Relaxed point defects in AsY2Te2Rb (P63/mmc)

Each is one defect in a periodic cell, named by the atoms that it adds and removes. Nearby atoms may have rearranged, and its site needn't be the most stable one. Unless it was free, the lattice is the bulk crystal's, which may come from another functional.

One interstitial As atom (As15Rb14Te28Y28, charge -1), loosely relaxed in r2SCAN+rVV10:
85
Lattice="8.6141 7.46 0 10.7676 -3.73 0 -4.307 0 -23.8941" pbc="T T T"
As 8.64 0.012 -23.885
As 4.325 0.057 -23.858
As 10.71 3.705 -23.877
As 5.842 -3.341 -22.962
Y 6.295 6.305 -22.419
Y -0.024 2.441 -22.271
Y 4.272 2.514 -22.278
Y 8.562 2.575 -22.275
Y 2.156 -1.242 -22.243
Y 6.505 -0.908 -22.071
Y 12.658 2.311 -22.104
Te 8.504 5.061 -20.555
Te -2.143 1.252 -20.457
Te 2.135 1.258 -20.479
Te 4.257 4.97 -20.488
Te 10.559 1.175 -20.371
Te 4.197 -2.41 -20.339
Te 6.406 1.462 -20.324
Rb 15.039 3.73 -17.952
Rb 0.01 0.01 -17.938
Rb 8.495 -0.045 -17.865
Rb 4.264 0.06 -17.894
Rb 2.121 3.742 -17.944
Rb 10.656 3.736 -17.938
Rb 6.439 3.887 -17.883
Te 10.746 1.241 -15.356
Te 12.905 4.973 -15.357
Te 8.605 -2.513 -15.343
Te 2.138 1.255 -15.339
Te 6.439 1.269 -15.337
Te 4.281 4.986 -15.337
Te 8.61 4.983 -15.327
Y 2.156 -1.236 -13.57
Y 6.452 -1.242 -13.583
Y 10.758 -1.24 -13.573
Y 4.296 2.498 -13.566
Y 8.61 2.489 -13.569
Y 12.905 2.493 -13.575
Y 6.454 6.214 -13.561
As 8.612 -0.001 -11.954
As 15.071 3.73 -11.95
As 0.002 0 -11.946
As 4.309 0 -11.949
As 2.152 3.73 -11.948
As 6.461 3.731 -11.943
As 10.763 3.73 -11.947
Y 8.619 -2.483 -10.335
Y 2.168 1.237 -10.321
Y 6.462 1.241 -10.327
Y 10.776 1.232 -10.331
Y 4.314 4.97 -10.323
Y 8.621 4.973 -10.313
Y 12.917 4.966 -10.327
Te 6.463 -1.254 -8.569
Te 10.792 -1.255 -8.559
Te 8.633 2.462 -8.562
Te 12.933 2.475 -8.558
Te 6.467 6.243 -8.554
Te 2.17 -1.242 -8.538
Te 4.327 2.488 -8.541
Rb 8.634 -0.157 -6.012
Rb 4.415 -0.007 -5.958
Rb 12.951 -0.013 -5.952
Rb 10.806 3.67 -6.003
Rb 15.062 3.72 -5.958
Rb 6.577 3.775 -6.031
Rb 0.033 -0.002 -5.943
Te 8.665 2.269 -3.572
Te 10.873 6.138 -3.557
Te 4.512 2.554 -3.525
Te 10.815 -1.242 -3.408
Te 12.936 2.471 -3.416
Te 17.214 2.477 -3.439
Te 6.567 -1.334 -3.34
Y 2.412 1.416 -1.794
Y 8.566 4.638 -1.825
Y 12.915 4.97 -1.652
Y 6.51 1.155 -1.622
Y 10.798 1.214 -1.619
Y 15.095 1.288 -1.625
Y 8.777 -2.576 -1.477
As 9.226 7.071 -0.931
As 4.36 0.025 -0.021
As 6.431 3.716 -0.011
As 10.745 3.672 -0.038

One interstitial Rb atom (As14Rb15Te28Y28, charge +1), relaxed in r2SCAN+rVV10:
85
Lattice="8.6141 7.46 0 10.7676 -3.73 0 -4.307 0 -23.8941" pbc="T T T"
Y 6.453 -1.252 -22.298
Y 2.161 -1.247 -22.294
Y 8.61 2.44 -22.335
Y 0 2.485 -22.307
Y 4.269 2.51 -22.335
Y 12.919 2.492 -22.296
Y 6.503 6.231 -22.335
Te 6.371 1.273 -20.585
Te 8.626 4.871 -20.577
Te 4.383 5.023 -20.581
Te 4.306 -2.494 -20.498
Te -2.148 1.242 -20.47
Te 2.141 1.245 -20.465
Te 10.763 1.226 -20.465
Rb 0.004 -0.572 -17.93
Rb 4.252 -0.017 -17.931
Rb 8.109 0.255 -17.931
Rb -0.001 2.482 -17.931
Rb 6.459 3.719 -17.929
Rb 10.801 3.692 -17.932
Rb 15.083 3.769 -17.934
Rb 2.622 4.038 -17.932
Te 8.624 -2.493 -15.397
Te 2.139 1.245 -15.399
Te 10.758 1.227 -15.401
Te 12.922 4.966 -15.369
Te 6.371 1.273 -15.284
Te 8.623 4.871 -15.287
Te 4.384 5.023 -15.283
Y 6.455 -1.253 -13.568
Y 2.163 -1.248 -13.572
Y 10.768 -1.245 -13.557
Y 12.917 2.491 -13.57
Y 8.609 2.439 -13.53
Y 4.269 2.509 -13.53
Y 6.503 6.231 -13.529
As 0.02 0.007 -11.953
As 4.299 -0.003 -11.952
As 8.614 -0.021 -11.951
As 10.772 3.721 -11.954
As 15.079 3.732 -11.955
As 12.907 0.01 -11.95
As 6.461 3.727 -11.935
Y 8.613 -2.49 -10.312
Y 2.156 1.24 -10.31
Y 6.452 1.241 -10.314
Y 10.769 1.244 -10.311
Y 4.313 4.979 -10.313
Y 8.621 4.964 -10.315
Y 12.922 4.97 -10.321
Te 2.159 -1.242 -8.548
Te 6.463 -1.242 -8.55
Te 10.77 -1.242 -8.549
Te 4.306 2.493 -8.548
Te 8.616 2.486 -8.549
Te 12.927 2.489 -8.547
Te 6.472 6.221 -8.549
Rb 0.008 0.003 -5.984
Rb 4.312 0.004 -5.986
Rb 8.617 0.001 -5.984
Rb 12.922 0.001 -5.984
Rb 6.463 3.734 -5.986
Rb 10.773 3.729 -5.988
Rb 15.081 3.731 -5.986
Te 6.462 -1.243 -3.42
Te 10.769 -1.241 -3.42
Te 4.31 2.489 -3.421
Te 8.618 2.495 -3.422
Te 12.923 2.487 -3.421
Te 17.233 2.49 -3.422
Te 10.778 6.218 -3.421
Y 2.152 1.24 -1.659
Y 6.463 1.241 -1.66
Y 10.76 1.241 -1.655
Y 15.075 1.245 -1.659
Y 8.619 4.98 -1.655
Y 12.927 4.964 -1.653
Y 8.614 -2.489 -1.649
As 0.006 0.004 -0.015
As 4.326 0.007 -0.019
As 8.606 -0.001 -0.018
As 12.921 -0.021 -0.019
As 6.445 3.739 -0.02
As 10.767 3.727 -0.035
As 15.08 3.722 -0.015

One interstitial Y atom (As14Rb14Te28Y29, charge +3), loosely relaxed in r2SCAN+rVV10:
85
Lattice="8.6141 7.46 0 10.7676 -3.73 0 -4.307 0 -23.8941" pbc="T T T"
As 6.457 3.727 -23.869
As 6.48 -3.72 -23.832
As 0.018 0.008 -23.843
As 4.283 0.007 -23.839
As 8.615 -0.024 -23.847
As 2.134 3.738 -23.85
As 10.769 3.703 -23.837
Y -0.002 2.485 -22.364
Y 2.149 -1.291 -22.266
Y 6.42 -1.217 -22.268
Y 8.58 2.445 -22.303
Y 4.286 2.526 -22.303
Y 12.956 2.501 -22.267
Y 6.509 6.201 -22.295
Te 4.304 -2.493 -20.471
Te 6.372 1.275 -20.542
Te 8.63 4.872 -20.537
Te 4.373 5.016 -20.542
Te 10.754 1.123 -20.283
Te -2.06 1.291 -20.284
Te 2.049 1.293 -20.282
Y -0.008 2.48 -18.422
Rb 4.293 -0.039 -17.893
Rb 6.457 3.724 -17.89
Rb 10.803 3.733 -17.894
Rb 15.047 3.752 -17.894
Rb 0.003 -0.641 -17.799
Rb 8.064 0.321 -17.804
Rb 2.694 4.043 -17.803
Te 8.723 -2.43 -15.604
Te 10.763 1.123 -15.593
Te 2.048 1.298 -15.592
Te 12.924 4.969 -15.387
Te 6.328 1.296 -15.267
Te 8.631 4.819 -15.268
Te 4.423 5.046 -15.27
Y 2.159 -1.239 -13.611
Y 6.465 -1.25 -13.61
Y 10.769 -1.245 -13.609
Y 12.917 2.484 -13.61
Y 6.531 6.249 -13.551
Y 8.611 2.402 -13.542
Y 4.239 2.527 -13.544
As 0.03 0.02 -12.003
As 4.29 0.002 -12.013
As 8.623 -0.04 -11.998
As 12.887 0.013 -11.996
As 6.462 3.73 -11.976
As 10.777 3.711 -12.015
As 15.091 3.742 -12.018
Y 12.922 4.972 -10.357
Y 8.615 -2.49 -10.337
Y 2.156 1.242 -10.336
Y 6.447 1.246 -10.344
Y 10.768 1.244 -10.335
Y 4.32 4.985 -10.343
Y 8.622 4.955 -10.343
Te 2.16 -1.247 -8.589
Te 6.458 -1.239 -8.59
Te 10.77 -1.242 -8.573
Te 4.309 2.498 -8.581
Te 8.612 2.482 -8.58
Te 12.932 2.497 -8.59
Te 6.477 6.219 -8.581
Rb 0.016 -0.003 -6.015
Rb 4.315 0.004 -6.018
Rb 8.609 0.002 -6.012
Rb 12.92 0.005 -6.015
Rb 6.46 3.737 -6.011
Rb 10.774 3.728 -6.02
Rb 15.083 3.732 -6.019
Te 6.464 -1.247 -3.367
Te 10.76 -1.242 -3.365
Te 4.309 2.489 -3.381
Te 8.612 2.499 -3.375
Te 12.917 2.478 -3.375
Te 17.234 2.495 -3.363
Te 10.784 6.216 -3.37
Y 8.611 -2.489 -1.617
Y 2.147 1.238 -1.635
Y 6.465 1.239 -1.636
Y 10.749 1.244 -1.635
Y 15.073 1.247 -1.636
Y 8.623 4.985 -1.635
Y 12.93 4.954 -1.634

One interstitial Y atom (As14Rb14Te28Y29, charge +2, atomic moments summing to 0.5 μB), loosely relaxed in r2SCAN+rVV10:
85
Lattice="8.6141 7.46 0 10.7676 -3.73 0 -4.307 0 -23.8941" pbc="T T T"
As 0.01 -0.009 -23.856
As 8.6 -0.016 -23.86
As 2.147 3.74 -23.851
As 6.457 3.722 -23.885
As -4.285 0.012 -23.842
As 4.279 0.01 -23.846
As 10.766 3.699 -23.844
Y -0.003 2.484 -22.414
Y 2.146 -1.306 -22.285
Y 6.402 -1.21 -22.293
Y 4.305 2.533 -22.318
Y 8.568 2.456 -22.309
Y 12.969 2.509 -22.292
Y 6.502 6.175 -22.313
Te 4.316 -2.499 -20.462
Te 6.374 1.264 -20.517
Te 8.633 4.892 -20.514
Te 4.369 5.021 -20.515
Te 10.749 1.16 -20.337
Te -2.089 1.273 -20.328
Te 2.08 1.267 -20.335
Y 0.004 2.486 -18.648
Rb 4.281 -0.033 -17.904
Rb 6.462 3.724 -17.91
Rb 10.803 3.723 -17.904
Rb 15.059 3.752 -17.901
Rb -0.012 -0.585 -17.775
Rb 8.1 0.278 -17.781
Rb 2.657 4.025 -17.782
Te 8.688 -2.448 -15.53
Te 10.763 1.152 -15.541
Te 2.072 1.279 -15.537
Te 12.923 4.968 -15.383
Te 6.328 1.294 -15.27
Te 8.63 4.827 -15.267
Te 4.424 5.047 -15.266
Y 6.459 -1.251 -13.6
Y 2.161 -1.243 -13.602
Y 10.768 -1.243 -13.604
Y 12.916 2.488 -13.604
Y 8.61 2.406 -13.544
Y 4.242 2.526 -13.544
Y 6.529 6.249 -13.543
As 0.031 0.019 -11.993
As 4.289 0.007 -12.004
As 8.619 -0.035 -11.989
As 12.892 0.014 -11.99
As 6.462 3.728 -11.972
As 10.773 3.708 -12.004
As 15.089 3.739 -12.005
Y 12.923 4.975 -10.356
Y 8.615 -2.489 -10.334
Y 2.154 1.244 -10.331
Y 6.448 1.245 -10.341
Y 10.768 1.241 -10.332
Y 4.32 4.982 -10.341
Y 8.62 4.959 -10.342
Te 2.158 -1.247 -8.581
Te 6.459 -1.239 -8.579
Te 10.767 -1.243 -8.567
Te 4.31 2.495 -8.574
Te 8.611 2.484 -8.576
Te 12.932 2.496 -8.586
Te 6.473 6.219 -8.575
Rb 0.012 -0.002 -5.981
Rb 4.313 0.005 -5.988
Rb 8.61 0.002 -5.982
Rb 12.92 0.001 -5.983
Rb 6.46 3.735 -5.981
Rb 10.773 3.727 -5.987
Rb 15.081 3.732 -5.986
Te 6.466 -1.252 -3.383
Te 10.759 -1.249 -3.388
Te 4.304 2.488 -3.393
Te 8.608 2.498 -3.389
Te 12.918 2.481 -3.392
Te 17.232 2.492 -3.387
Te 10.78 6.217 -3.39
Y 8.625 -2.485 -1.612
Y 2.159 1.245 -1.62
Y 6.468 1.245 -1.627
Y 10.761 1.242 -1.632
Y 15.081 1.251 -1.625
Y 8.635 4.995 -1.629
Y 12.94 4.963 -1.629

Te in place of one As atom (As13Rb14Te29Y28, charge +1), relaxed in r2SCAN+rVV10:
84
Lattice="8.6141 7.46 0 10.7676 -3.73 0 -4.307 0 -23.8941" pbc="T T T"
Y 2.175 -1.237 -22.267
Y -0.009 2.464 -22.267
Y 4.289 2.504 -22.266
Y 8.612 2.488 -22.279
Y 6.459 -1.104 -22.188
Y 12.801 2.42 -22.187
Y 6.577 6.146 -22.187
Te 4.318 -2.497 -20.506
Te -2.172 1.23 -20.508
Te 2.148 1.24 -20.496
Te 10.705 1.201 -20.455
Te 6.451 1.31 -20.453
Te 8.674 4.938 -20.452
Te 4.301 4.985 -20.507
Rb -0.007 0.005 -17.881
Rb 4.291 -0.008 -17.881
Rb 8.584 -0.021 -17.862
Rb 2.157 3.722 -17.883
Rb 10.79 3.71 -17.863
Rb 15.07 3.728 -17.879
Rb 6.452 3.759 -17.861
Te 8.61 -2.497 -15.339
Te 2.15 1.24 -15.345
Te 6.451 1.243 -15.346
Te 10.764 1.232 -15.346
Te 4.299 4.972 -15.34
Te 8.617 4.97 -15.345
Te 12.922 4.971 -15.341
Y 2.154 -1.241 -13.565
Y 6.46 -1.24 -13.565
Y 10.767 -1.246 -13.565
Y 4.303 2.487 -13.566
Y 8.612 2.486 -13.569
Y 12.917 2.487 -13.565
Y 6.46 6.214 -13.564
As 10.765 3.73 -11.95
As 15.073 3.732 -11.95
As 0 -0.001 -11.948
As 4.307 0.001 -11.948
As 8.614 0.002 -11.949
As 2.153 3.73 -11.949
As 6.459 3.729 -11.95
Y 8.612 -2.483 -10.334
Y 2.156 1.244 -10.334
Y 6.461 1.245 -10.33
Y 10.769 1.244 -10.333
Y 4.306 4.977 -10.334
Y 8.612 4.971 -10.334
Y 12.919 4.972 -10.333
Te 2.15 -1.24 -8.559
Te 6.456 -1.24 -8.553
Te 10.773 -1.242 -8.559
Te 4.31 2.5 -8.553
Te 8.622 2.489 -8.553
Te 12.923 2.492 -8.554
Te 6.463 6.228 -8.56
Rb 0.002 0.004 -6.02
Rb 4.282 0.021 -6.037
Rb 8.62 -0.027 -6.038
Rb 12.914 0.01 -6.017
Rb 10.781 3.74 -6.018
Rb 15.079 3.727 -6.018
Rb 6.487 3.752 -6.037
Te 10.771 -1.252 -3.394
Te 6.398 -1.204 -3.448
Te 8.619 2.423 -3.447
Te 4.366 2.532 -3.446
Te 12.924 2.493 -3.403
Te 17.242 2.501 -3.393
Te 10.755 6.228 -3.393
Y 8.494 -2.413 -1.713
Y 2.27 1.312 -1.713
Y 8.612 4.837 -1.712
Y 6.459 1.245 -1.621
Y 10.783 1.229 -1.634
Y 15.08 1.268 -1.633
Y 12.897 4.969 -1.633
Te 10.766 -3.729 -0.002
As 4.307 -0.002 -0.003
As 8.614 0.006 -0.003
As 12.922 0.002 0.001
As 6.456 3.731 -0.007
As 10.765 3.728 -0.003
As 15.071 3.734 -0.002

Te in place of one Rb atom (As14Rb13Te29Y28, charge +1), relaxed in r2SCAN+rVV10:
84
Lattice="8.6141 7.46 0 10.7676 -3.73 0 -4.307 0 -23.8941" pbc="T T T"
As 6.466 -3.722 -23.869
As 0.03 -0.004 -23.877
As 8.634 0.007 -23.884
As 2.18 3.735 -23.853
As 4.319 -0.013 -23.822
As 6.446 3.744 -23.849
As 10.797 3.748 -23.848
Y 2.129 -1.236 -22.252
Y 6.529 -1.229 -22.251
Y 8.62 2.494 -22.254
Y 12.917 2.474 -22.254
Y 6.484 6.253 -22.262
Y 0.005 2.485 -22.241
Y 4.301 2.47 -22.226
Te -2.154 1.232 -20.498
Te 2.159 1.205 -20.456
Te 10.754 1.235 -20.483
Te 6.464 1.266 -20.472
Te 8.622 4.977 -20.493
Te 4.311 5.089 -20.357
Te 4.443 -2.559 -20.319
Rb 8.535 -0.116 -17.921
Rb -0.131 -0.022 -17.923
Rb 4.338 0.016 -17.923
Te 14.214 3.285 -17.918
Rb 2.064 3.659 -17.923
Rb 10.638 3.677 -17.923
Rb 6.478 3.775 -17.924
Te 13.055 4.899 -15.527
Te 4.31 5.083 -15.491
Te 2.155 1.203 -15.388
Te 10.756 1.231 -15.366
Te 6.462 1.269 -15.376
Te 8.62 4.975 -15.353
Te 8.616 -2.504 -15.343
Y 2.129 -1.239 -13.593
Y 6.53 -1.229 -13.597
Y 10.772 -1.244 -13.604
Y 4.3 2.466 -13.62
Y 8.622 2.491 -13.593
Y 12.916 2.47 -13.593
Y 6.482 6.248 -13.584
As 0.029 -0.004 -11.97
As 4.319 -0.014 -12.024
As 8.634 0.004 -11.959
As 2.182 3.732 -11.992
As 6.446 3.74 -12
As 10.798 3.746 -11.995
As 15.079 3.736 -11.977
Y 6.475 1.247 -10.351
Y 4.32 4.977 -10.352
Y 8.623 -2.479 -10.331
Y 2.177 1.244 -10.341
Y 10.791 1.247 -10.339
Y 8.624 4.982 -10.34
Y 12.939 4.978 -10.35
Te 2.167 -1.237 -8.565
Te 6.477 -1.226 -8.563
Te 10.795 -1.236 -8.567
Te 4.333 2.489 -8.565
Te 8.629 2.498 -8.573
Te 12.94 2.499 -8.563
Te 6.475 6.225 -8.564
Rb 0.02 0.014 -5.979
Rb 4.325 0.01 -5.975
Rb 8.633 0.008 -5.986
Rb 12.948 0.01 -5.968
Rb 6.482 3.733 -5.979
Rb 10.785 3.732 -5.973
Rb 15.086 3.744 -5.973
Te 6.485 -1.233 -3.384
Te 10.783 -1.229 -3.392
Te 4.334 2.496 -3.388
Te 8.637 2.49 -3.387
Te 12.93 2.498 -3.379
Te 17.246 2.498 -3.389
Te 10.783 6.228 -3.384
Y 8.634 -2.483 -1.6
Y 6.482 1.246 -1.609
Y 10.782 1.248 -1.6
Y 2.164 1.255 -1.619
Y 15.095 1.25 -1.613
Y 8.626 4.979 -1.6
Y 12.934 4.984 -1.613

Te in place of one Rb atom (As14Rb13Te29Y28, charge -1), loosely relaxed in r2SCAN+rVV10:
84
Lattice="8.6141 7.46 0 10.7676 -3.73 0 -4.307 0 -23.8941" pbc="T T T"
Y 6.439 6.138 -22.356
Y 2.136 -1.253 -22.296
Y 6.376 -1.212 -22.35
Y 0.015 2.474 -22.306
Y 4.28 2.493 -22.307
Y 8.599 2.468 -22.307
Y 12.9 2.484 -22.336
Te -2.247 1.189 -20.71
Te 4.301 -2.528 -20.588
Te 4.264 4.997 -20.598
Te 2.171 1.239 -20.496
Te 10.766 1.217 -20.539
Te 6.431 1.271 -20.526
Te 8.608 4.945 -20.525
Te 7.623 -3.059 -17.942
Rb 4.542 -0.241 -17.919
Rb 0.183 -0.054 -17.92
Rb 8.63 0.189 -17.92
Rb 10.923 3.706 -17.92
Rb 2.244 3.811 -17.923
Rb 6.339 4.043 -17.924
Te 2.185 1.228 -15.342
Te 10.774 1.213 -15.306
Te 6.444 1.266 -15.315
Te 8.615 4.94 -15.322
Te 12.928 4.929 -15.258
Te 4.277 4.995 -15.245
Te 8.538 -2.545 -15.142
Y 2.15 -1.264 -13.547
Y 10.791 -1.261 -13.539
Y 6.394 -1.222 -13.499
Y 4.295 2.491 -13.536
Y 8.611 2.464 -13.537
Y 12.91 2.478 -13.509
Y 6.452 6.139 -13.491
As -0.006 -0.022 -11.911
As 4.276 -0.003 -11.884
As 8.603 -0.017 -11.912
As 12.897 -0.025 -11.888
As 6.453 3.695 -11.883
As 10.742 3.712 -11.888
As 15.045 3.708 -11.864
Y 8.593 -2.511 -10.307
Y 2.131 1.226 -10.289
Y 6.443 1.229 -10.28
Y 10.746 1.223 -10.29
Y 4.285 4.961 -10.283
Y 8.606 4.953 -10.283
Y 12.902 4.953 -10.285
Te 2.134 -1.257 -8.502
Te 6.448 -1.255 -8.513
Te 10.74 -1.265 -8.516
Te 4.284 2.473 -8.509
Te 8.597 2.472 -8.503
Te 12.894 2.469 -8.504
Te 6.445 6.203 -8.513
Rb -0.023 -0.014 -5.975
Rb 4.285 -0.009 -5.976
Rb 8.598 -0.014 -5.975
Rb 12.892 -0.019 -5.98
Rb 6.43 3.715 -5.978
Rb 10.742 3.722 -5.97
Rb 15.051 3.716 -5.983
Te 12.894 2.474 -3.451
Te 6.433 -1.253 -3.445
Te 10.744 -1.255 -3.441
Te 4.265 2.474 -3.439
Te 8.585 2.479 -3.443
Te 17.194 2.472 -3.45
Te 10.745 6.211 -3.437
Y 8.586 -2.505 -1.667
Y 6.425 1.235 -1.666
Y 10.741 1.23 -1.673
Y 15.042 1.23 -1.662
Y 8.582 4.968 -1.668
Y 12.9 4.954 -1.669
Y 2.118 1.227 -1.643
As 8.569 0.003 -0.071
As 6.424 3.711 -0.062
As 10.746 3.696 -0.068
As 15.038 3.72 -0.06
As 19.339 3.713 -0.085
As 4.288 -0.017 -0.042
As 12.901 -0.013 -0.035

Te in place of one Y atom (As14Rb14Te29Y27, charge +1), relaxed in r2SCAN+rVV10:
84
Lattice="8.6141 7.46 0 10.7676 -3.73 0 -4.307 0 -23.8941" pbc="T T T"
As 6.472 -3.72 -23.879
As 4.317 -0.008 -23.874
As 8.597 -0.013 -23.872
Y 2.114 -1.225 -22.296
Te 6.458 -1.25 -22.252
Y 0.021 2.501 -22.282
Y 4.278 2.505 -22.286
Y 8.638 2.507 -22.288
Y 12.92 2.454 -22.289
Y 6.467 6.173 -22.291
Te 4.346 -2.463 -20.55
Te 2.131 1.239 -20.49
Te 6.445 1.191 -20.548
Te -2.209 1.258 -20.545
Te 10.771 1.257 -20.491
Te 4.32 4.962 -20.491
Te 8.625 4.965 -20.47
Rb -0.025 0.007 -17.877
Rb 4.287 0.002 -17.874
Rb 8.62 0.005 -17.877
Rb 2.153 3.726 -17.886
Rb 6.46 3.705 -17.88
Rb 10.789 3.732 -17.875
Rb 15.065 3.716 -17.871
Te 6.457 1.234 -15.35
Te 8.612 4.968 -15.354
Te 8.607 -2.489 -15.35
Te 2.146 1.24 -15.35
Te 10.767 1.238 -15.35
Te 4.306 4.965 -15.349
Te 12.92 4.972 -15.346
Y 2.152 -1.243 -13.566
Y 6.46 -1.243 -13.563
Y 10.766 -1.244 -13.566
Y 4.305 2.485 -13.567
Y 8.614 2.485 -13.568
Y 12.921 2.485 -13.567
Y 6.46 6.216 -13.568
As -0.001 -0.001 -11.949
As 4.307 0 -11.949
As 8.614 0.001 -11.948
As 2.153 3.73 -11.949
As 6.46 3.73 -11.949
As 10.767 3.73 -11.949
As 15.074 3.729 -11.949
Y 8.613 -2.486 -10.326
Y 2.154 1.243 -10.325
Y 6.46 1.244 -10.324
Y 10.768 1.244 -10.325
Y 4.307 4.973 -10.325
Y 8.615 4.973 -10.325
Y 12.92 4.973 -10.325
Te 2.157 -1.239 -8.546
Te 6.462 -1.239 -8.546
Te 10.77 -1.24 -8.55
Te 4.308 2.492 -8.545
Te 8.617 2.491 -8.547
Te 12.924 2.49 -8.545
Te 6.463 6.222 -8.548
Rb 0.002 0.006 -6.011
Rb 4.307 0.007 -6.006
Rb 8.621 0 -6.01
Rb 12.917 0.001 -6.008
Rb 6.466 3.736 -6.01
Rb 10.772 3.734 -6.007
Rb 15.079 3.733 -6.006
Te 6.464 -1.233 -3.4
Te 10.77 -1.243 -3.396
Te 4.301 2.502 -3.4
Te 8.613 2.477 -3.402
Te 12.921 2.485 -3.401
Te 17.238 2.489 -3.395
Te 10.761 6.222 -3.401
Y 6.426 1.25 -1.656
Y 15.089 1.269 -1.654
Y 8.624 4.94 -1.655
Y 8.614 -2.48 -1.633
Y 2.147 1.242 -1.634
Y 10.768 1.234 -1.632
Y 12.921 4.972 -1.646
As 4.3 0.002 -0.007
As 6.449 3.73 -0.02
As 10.764 3.719 -0.004
As 15.076 3.729 -0.006

As in place of one Te atom (As15Rb14Te27Y28, charge -1), loosely relaxed in r2SCAN+rVV10:
84
Lattice="8.6141 7.46 0 10.7676 -3.73 0 -4.307 0 -23.8941" pbc="T T T"
As 4.317 -0.01 -23.877
As 2.137 3.722 -23.876
As 6.46 3.742 -23.88
As 10.767 3.731 -23.884
Y 2.164 -1.238 -22.272
Y 4.303 2.487 -22.283
Y 8.602 2.492 -22.271
Y 12.921 2.471 -22.271
Y 6.586 -1.319 -22.171
Y -0.127 2.411 -22.172
Y 6.459 6.359 -22.174
As -2.161 1.233 -20.641
Te 4.298 -2.5 -20.49
Te 2.159 1.236 -20.49
Te 6.447 1.249 -20.492
Te 10.76 1.244 -20.492
Te 4.299 4.962 -20.489
Te 8.618 4.966 -20.493
Rb 8.608 -0.127 -18.054
Rb -0.111 0.056 -18.054
Rb 15.176 3.783 -18.053
Rb 4.297 -0.011 -17.959
Rb 2.144 3.732 -17.959
Rb 6.464 3.724 -17.957
Rb 10.763 3.721 -17.954
Te 8.613 -2.491 -15.364
Te 2.134 1.23 -15.388
Te 6.47 1.226 -15.386
Te 10.745 1.225 -15.382
Te 4.31 4.984 -15.388
Te 8.611 4.987 -15.38
Te 12.934 4.959 -15.382
Y 2.159 -1.246 -13.597
Y 6.461 -1.246 -13.589
Y 10.767 -1.245 -13.589
Y 4.306 2.486 -13.609
Y 8.613 2.491 -13.597
Y 12.916 2.48 -13.6
Y 6.46 6.217 -13.589
As 0.003 -0.001 -11.953
As 4.306 0.002 -11.958
As 8.614 0.002 -11.953
As 2.155 3.728 -11.957
As 6.458 3.728 -11.957
As 10.768 3.729 -11.955
As 15.072 3.727 -11.953
Y 8.614 -2.486 -10.321
Y 2.156 1.243 -10.321
Y 6.459 1.244 -10.321
Y 10.768 1.243 -10.322
Y 4.305 4.971 -10.323
Y 8.615 4.975 -10.323
Y 12.922 4.974 -10.321
Te 2.157 -1.241 -8.53
Te 6.463 -1.239 -8.529
Te 10.773 -1.238 -8.532
Te 4.309 2.492 -8.527
Te 8.617 2.493 -8.534
Te 12.924 2.491 -8.53
Te 6.46 6.22 -8.536
Rb 0 0.006 -5.943
Rb 4.309 0.001 -5.945
Rb 8.618 0.002 -5.942
Rb 12.928 0.005 -5.943
Rb 6.46 3.733 -5.943
Rb 10.773 3.734 -5.941
Rb 15.076 3.735 -5.946
Te 6.464 -1.24 -3.396
Te 10.772 -1.238 -3.391
Te 4.31 2.486 -3.388
Te 8.615 2.492 -3.391
Te 12.923 2.493 -3.392
Te 17.226 2.49 -3.396
Te 10.764 6.223 -3.39
Y 8.621 -2.481 -1.593
Y 2.151 1.243 -1.594
Y 6.467 1.239 -1.585
Y 10.767 1.248 -1.584
Y 15.075 1.234 -1.594
Y 8.609 4.97 -1.584
Y 12.912 4.978 -1.594
As 4.317 -0.011 -0.007
As 12.92 0.012 -0.004
As 19.365 3.722 -0.01

As in place of one Rb atom (As15Rb13Te28Y28, charge +2), relaxed in r2SCAN+rVV10:
84
Lattice="8.6141 7.46 0 10.7676 -3.73 0 -4.307 0 -23.8941" pbc="T T T"
As 8.617 -0.004 -23.883
As 6.46 3.724 -23.886
As 10.776 3.728 -23.874
As 4.31 7.455 -23.852
Y 2.064 -1.205 -22.367
Y 4.307 2.389 -22.365
Y 0.069 2.534 -22.36
Y 6.462 -1.217 -22.323
Y 8.613 2.483 -22.257
Y 12.919 2.488 -22.284
Y 6.475 6.186 -22.307
Te 2.138 1.231 -20.506
Te 6.428 1.244 -20.494
Te 10.776 1.21 -20.493
Te 8.634 4.98 -20.497
Te 4.21 -2.4 -20.443
Te -2.113 1.265 -20.435
Te 4.339 4.832 -20.429
As 15.024 3.71 -19.668
Rb -0.055 -0.034 -17.815
Rb 4.335 -0.021 -17.802
Rb 8.542 -0.039 -17.817
Rb 10.827 3.68 -17.821
Rb 2.158 3.76 -17.813
Rb 6.485 3.772 -17.807
Te 8.56 -2.53 -15.329
Te 2.14 1.227 -15.314
Te 10.741 1.216 -15.298
Te 6.457 1.252 -15.286
Te 12.967 4.933 -15.325
Te 4.308 5.015 -15.325
Te 8.64 4.951 -15.295
Y 2.19 -1.259 -13.544
Y 6.458 -1.256 -13.537
Y 10.739 -1.271 -13.544
Y 4.298 2.516 -13.548
Y 8.615 2.481 -13.512
Y 12.927 2.48 -13.543
Y 6.458 6.211 -13.54
As 0.007 -0.01 -11.915
As 4.309 0.006 -11.913
As 8.613 -0.008 -11.903
As 12.911 -0.006 -11.915
As 6.459 3.729 -11.905
As 10.774 3.725 -11.905
As 15.075 3.724 -11.9
Y 8.614 -2.493 -10.291
Y 2.155 1.243 -10.3
Y 6.459 1.243 -10.291
Y 10.77 1.24 -10.291
Y 4.305 4.974 -10.292
Y 8.618 4.974 -10.292
Y 12.925 4.974 -10.291
Te 2.16 -1.233 -8.514
Te 6.465 -1.238 -8.507
Te 10.772 -1.242 -8.514
Te 4.309 2.494 -8.511
Te 8.62 2.494 -8.511
Te 12.927 2.491 -8.507
Te 6.464 6.22 -8.51
Rb 0.009 0.001 -5.978
Rb 4.313 0.012 -5.975
Rb 8.617 0.006 -5.978
Rb 12.918 0.004 -5.977
Rb 6.467 3.734 -5.978
Rb 10.78 3.741 -5.979
Rb 15.086 3.732 -5.977
Te 6.463 -1.251 -3.392
Te 10.759 -1.246 -3.392
Te 4.303 2.505 -3.392
Te 8.632 2.495 -3.398
Te 12.929 2.493 -3.396
Te 17.244 2.487 -3.391
Te 10.774 6.229 -3.39
Y 6.462 1.245 -1.687
Y 8.611 -2.506 -1.641
Y 10.782 1.239 -1.649
Y 2.144 1.255 -1.646
Y 15.08 1.263 -1.64
Y 8.631 4.976 -1.642
Y 12.913 4.964 -1.644
As 4.287 0.014 -0.014
As 8.609 -0.02 -0.019
As 6.478 3.74 -0.005
